Relaxed structures from a DFT study of the aqueous cleavage of the Si-O bond of Si(OSiH3)2F-OSiH3 (a cluster model of SiO2) by HF with HCl; 3 further explicit waters, its parts already together

They can include metastable forms and fragments. Learned potentials proposed many of the starting structures.

The reactants' complex (1 Cl, 2 F, 17 H, 6 O and 4 Si atoms, singlet), relaxed in B3LYP-D4 in a continuum of water:
30
pbc="F F F"
F -1.449 -1.282 3.253
Si -0.736 -1.125 1.819
O -1.845 -1.526 0.737
Si -2.396 -2.111 -0.706
O -0.342 0.445 1.696
Si 0.994 1.445 1.696
O 0.547 -2.081 1.856
Si 1.766 -3 1.224
F 0.868 3.31 -2.347
Cl 0.864 -0.725 -1.359
O -2.313 1.87 0.148
O 2.632 1.742 -1.941
O -0.986 1.512 -1.968
H -3.742 -2.674 -0.448
H -1.5 -3.177 -1.203
H -2.504 -1.011 -1.686
H 1 2.185 2.979
H 2.227 0.641 1.57
H 0.849 2.388 0.571
H 1.286 -3.744 0.04
H 2.92 -2.143 0.88
H 2.161 -3.958 2.284
H -0.37 2.287 -2.109
H 3.158 1.979 -1.16
H -1.795 1.377 0.816
H -3.177 1.429 0.112
H 2.165 0.895 -1.707
H 1.667 2.664 -2.158
H -1.561 1.681 -1.112
H -0.388 0.708 -1.774

The products' complex (1 Cl, 2 F, 17 H, 6 O and 4 Si atoms, singlet), relaxed in B3LYP-D4 in a continuum of water:
30
pbc="F F F"
F 1.536 -2.455 0.571
Si 1.988 -0.948 0.298
O 1.26 0.059 1.292
Si 1.081 0.804 2.762
O 1.839 -0.587 -1.236
Si 1.525 -0.216 -2.811
O -1.067 -1.283 -0.266
Si -1.313 -2.656 -1.173
F 3.552 -0.966 0.651
Cl -2.037 -1.294 2.567
O 0.583 2.754 -0.691
O -2.773 1.523 1.526
O -1.501 1.226 -0.659
H -0.131 1.643 2.71
H 2.273 1.659 2.982
H 0.995 -0.21 3.833
H 1.953 -1.353 -3.655
H 2.292 1 -3.16
H 0.076 0.028 -2.974
H -2.607 -2.574 -1.895
H -1.311 -3.841 -0.285
H -0.214 -2.746 -2.159
H -2.351 2.181 2.101
H -1.266 0.238 -0.605
H 0.798 3.09 -1.576
H -1.354 -1.314 0.698
H -2.579 0.647 1.954
H 1.413 2.385 -0.352
H -2.012 1.427 0.22
H -0.646 1.78 -0.67

An intermediate (1 Cl, 2 F, 17 H, 6 O and 4 Si atoms, singlet), relaxed in B3LYP-D4 in a continuum of water:
30
pbc="F F F"
F 0.303 2.209 0.437
Si 0.541 0.495 0.639
O -1.113 0.325 0.934
Si -2.253 1.504 1.265
O 1.054 0.4 -0.967
Si 1.459 1.637 -2.02
O 1.61 0.776 1.868
Si 2.217 2.121 2.606
F 0.736 -1.174 0.796
Cl -2.408 -1.239 -2.824
O 0.426 -1.831 -2.154
O -2.115 -1.916 0.062
O -0.103 -3.571 -0.263
H -1.817 2.34 2.404
H -3.479 0.758 1.632
H -2.529 2.339 0.075
H 2.003 0.954 -3.216
H 2.497 2.505 -1.424
H 0.271 2.427 -2.408
H 3.154 1.646 3.652
H 2.957 2.974 1.646
H 1.141 2.914 3.247
H 0.536 -3.496 0.467
H 0.742 -0.995 -1.661
H -0.519 -1.624 -2.479
H 0.323 -2.569 -1.469
H -1.704 -1.079 0.475
H -2.314 -1.685 -0.912
H -0.221 -4.52 -0.437
H -1.396 -2.627 0.033

An intermediate (1 Cl, 2 F, 17 H, 6 O and 4 Si atoms, singlet), relaxed in B3LYP-D4 in a continuum of water:
30
pbc="F F F"
F 1.951 -1.135 0.454
Si 0.855 -0.074 -0.21
O 0.311 0.484 1.237
Si -0.077 1.984 1.855
O 1.94 0.779 -1.083
Si 3.578 0.868 -1.313
O -0.452 1.08 -1.082
Si -0.128 2.198 -2.321
F 0.028 -1.286 -0.911
Cl -3.242 0.364 -0.555
O -2.691 -2.062 1.122
O -1.507 -3.629 -0.523
O -0.89 -1.481 2.828
H 0.731 3.016 1.167
H -1.518 2.254 1.672
H 0.254 1.942 3.295
H 4.256 1.132 -0.023
H 3.811 1.989 -2.25
H 4.079 -0.397 -1.899
H -1.462 2.719 -2.692
H 0.497 1.513 -3.469
H 0.723 3.278 -1.791
H -1.116 -4.415 -0.107
H -2.88 -1.227 0.582
H -2.252 -2.736 0.479
H -1.432 0.839 -0.908
H -0.752 -3.068 -0.778
H -0.334 -2.248 3.042
H -1.976 -1.829 1.833
H -0.305 -0.855 2.35
